Relaxed surfaces of ScLiSn (F-43m)

Miller indices refer to the conventional cell with roughly a = 6.3 Å. A slab's termination, or an adsorbate's site, needn't be the most stable one. Unless it was free, the lattice is the bulk crystal's, which may come from another functional.

A (311) slab (16 Li, 16 Sc and 16 Sn atoms), relaxed in r2SCAN with the first 20 atoms held:
48
Lattice="7.7204 0 0 -2.5735 8.5352 0 0 0 29.6299" pbc="T T F"
Sn 5.147 3.88 11.726
Sn 3.86 8.147 11.726
Sc 0 2.328 12.677
Sc -1.287 6.595 12.677
Li 5.147 1.552 13.152
Li 3.86 5.819 13.152
Sn 2.573 0.776 13.627
Sn 1.287 5.044 13.627
Sc 3.86 3.492 14.577
Sc 2.573 7.759 14.577
Li 1.287 2.716 15.053
Li 0 6.983 15.053
Sn 6.434 1.94 15.528
Sn 5.147 6.207 15.528
Sc 1.287 0.388 16.478
Sc 0 4.656 16.478
Li 5.147 3.88 16.953
Li 3.86 8.147 16.953
Sn 2.573 3.104 17.428
Sn 1.287 7.371 17.428
Li -1.308 6.655 6.753
Sn 3.923 5.898 7.692
Li 2.236 8.016 7.838
Li 1.294 4.897 7.9
Li 3.637 3.153 7.98
Sn 6.282 1.978 8.194
Sc 6.063 4.679 9.137
Sc 5.082 8.157 9.099
Sn 0.159 7.062 9.602
Sn 1.19 2.642 9.725
Sc 2.81 5.575 10.418
Sc 4.167 1.219 10.489
Li 1.483 0.422 11.206
Li 0.199 4.722 11.167
Sc 5.325 1.606 18.27
Sc 4.036 5.872 18.261
Li 2.64 0.797 18.871
Li 1.354 5.063 18.873
Sn 6.369 4.248 19.37
Sn 5.083 8.516 19.367
Sc 0.929 2.608 20.134
Sc -0.358 6.875 20.13
Sc 3.75 3.461 20.262
Sc 2.465 7.724 20.26
Sn 3.216 0.969 21.449
Li 5.98 1.803 21.459
Sn 1.925 5.237 21.454
Li 4.694 6.072 21.455

A (111) slab (8 Li, 8 Sc and 8 Sn atoms), relaxed in r2SCAN with the first 10 atoms held:
24
Lattice="4.4574 0 0 0 7.7204 0 0 0 29.4577" pbc="T T F"
Sn 0 0 12.909
Sn 2.229 3.86 12.909
Li 0 2.573 13.819
Li 2.229 6.434 13.819
Sc 2.229 1.287 14.729
Sc 0 5.147 14.729
Sn 0 2.573 16.549
Sn 2.229 6.434 16.549
Li 2.229 1.287 17.458
Li 0 5.147 17.458
Sc 0 0.27 7.881
Li 2.229 4.119 8.407
Sn 0 5.508 9.199
Sn 2.229 1.458 9.28
Li 0 0.293 10.429
Sc 0 3.116 10.858
Sc 2.229 6.302 11.023
Sc 0 0.222 18.288
Sc 2.229 3.674 18.378
Sc 2.229 6.396 19.685
Sn 2.229 1.365 20.159
Sn 0 4.833 20.209
Li 0 0.073 21.355
Li 2.229 3.73 21.464

A (210) slab (20 Li, 20 Sc and 20 Sn atoms), relaxed in r2SCAN:
60
Lattice="6.3037 0 0 0 14.0955 0 0 0 28.9955" pbc="T T F"
Li 5.256 2.256 7.737
Sn 4.31 5.066 7.655
Li 4.989 9.483 7.68
Li 0.981 4.714 7.872
Sn 3.291 0.239 8.457
Sn 6.153 7.128 8.681
Sc 1.705 12.056 8.95
Li 4.919 12.061 9.133
Sc 2.8 7.011 9.203
Sc 3.317 3.436 9.924
Sn 3.304 9.895 10.141
Sn 0.317 3.055 10.217
Sc 0.192 9.627 10.24
Li 1.829 0.759 10.643
Sc 5.063 0.772 10.572
Li 4.797 7.766 10.951
Sc 0.302 5.724 11.423
Sn 0.281 12.603 11.548
Sn 3.376 5.708 11.821
Sc 3.382 12.54 11.777
Li 4.988 3.555 12.286
Li 1.748 10.513 12.31
Sn 3.518 1.411 13.019
Sc 0.51 1.62 13.137
Sn 0.153 8.439 13.077
Sc 3.317 8.437 13.122
Li 5.208 13.463 13.659
Li 1.707 6.343 13.782
Sn 0.241 4.251 14.509
Sc 3.408 4.318 14.491
Sc 0.256 11.187 14.505
Sn 3.393 11.254 14.487
Li 4.859 9.162 15.213
Li 2.056 2.042 15.336
Sc 0.165 7.068 15.873
Sn 3.305 7.066 15.919
Sc 3.662 13.885 15.858
Sn 0.366 -0.001 15.977
Li 4.9 4.992 16.685
Li 1.836 11.95 16.71
Sc 0.23 2.965 17.219
Sn 0.224 9.797 17.174
Sn 3.433 2.902 17.448
Sc 3.454 9.781 17.573
Li 1.645 7.739 18.044
Sc 1.912 0.637 18.423
Li 4.981 0.65 18.352
Sc 3.344 5.878 18.755
Sn 3.469 12.45 18.778
Sn 0.152 5.61 18.855
Sc 0.165 12.069 19.072
Sc 5.952 8.494 19.792
Li 1.767 3.444 19.862
Sc 4.857 3.449 20.046
Sn 3.001 8.377 20.314
Sn 0.139 1.171 20.539
Li 4.133 10.791 21.123
Li 1.837 6.022 21.315
Sn 1.159 10.439 21.341
Li 2.104 13.249 21.259

A (331) slab (20 Li, 20 Sc and 20 Sn atoms), relaxed in r2SCAN with the first 26 atoms held:
60
Lattice="8.9148 0 0 2.2287 9.7146 0 0 0 29.3616" pbc="T T F"
Sc 4.457 1.023 11.788
Sc 8.915 1.023 11.788
Sn 2.229 7.669 12.512
Sn 6.686 7.669 12.512
Li 4.457 6.136 12.873
Li 8.915 6.136 12.873
Sc 2.229 4.602 13.235
Sc 6.686 4.602 13.235
Sn 2.229 1.534 13.958
Sn 6.686 1.534 13.958
Li 0 0 14.319
Li 4.457 0 14.319
Sc 4.457 8.181 14.681
Sc 8.915 8.181 14.681
Sn 4.457 5.113 15.404
Sn 8.915 5.113 15.404
Li 2.229 3.579 15.765
Li 6.686 3.579 15.765
Sc 4.457 2.045 16.127
Sc 8.915 2.045 16.127
Sn 2.229 8.692 16.85
Sn 6.686 8.692 16.85
Li 4.457 7.158 17.212
Li 8.915 7.158 17.212
Sc 2.229 5.624 17.573
Sc 6.686 5.624 17.573
Li 9.187 5.904 7.167
Sc 0.158 0.377 7.947
Li 4.24 5.153 7.886
Sn 2.449 7.24 7.938
Sn 6.704 6.479 7.96
Li 6.665 9.389 8.176
Sc 6.897 3.961 9.214
Sn 6.736 0.79 9.559
Sn 2.273 0.439 9.781
Sc 4.908 7.265 10.113
Sc 8.443 7.485 10.065
Li 2.211 8.601 10.125
Sc 2.137 5.642 10.233
Li 2.239 2.771 10.794
Sn 4.526 4.176 11.031
Sn 8.883 4.108 11.253
Li 6.664 2.579 11.493
Sn 6.686 2.504 18.096
Sn 2.233 2.652 18.333
Li 4.442 1.112 18.529
Li 8.956 0.914 18.593
Sc 4.72 9.345 19.209
Sc 8.688 9.319 19.167
Sn 4.518 6.098 19.69
Sn 8.854 6.201 19.785
Sc 8.693 3.299 19.902
Sc 4.708 3.221 20.026
Sc 2.28 7.806 19.951
Li 2.232 4.841 20.569
Li 6.587 7.391 20.896
Sn 4.535 0.519 21.178
Sn 8.793 0.625 21.155
Li 8.962 8.796 22.151
Li 2.175 0.008 22.394
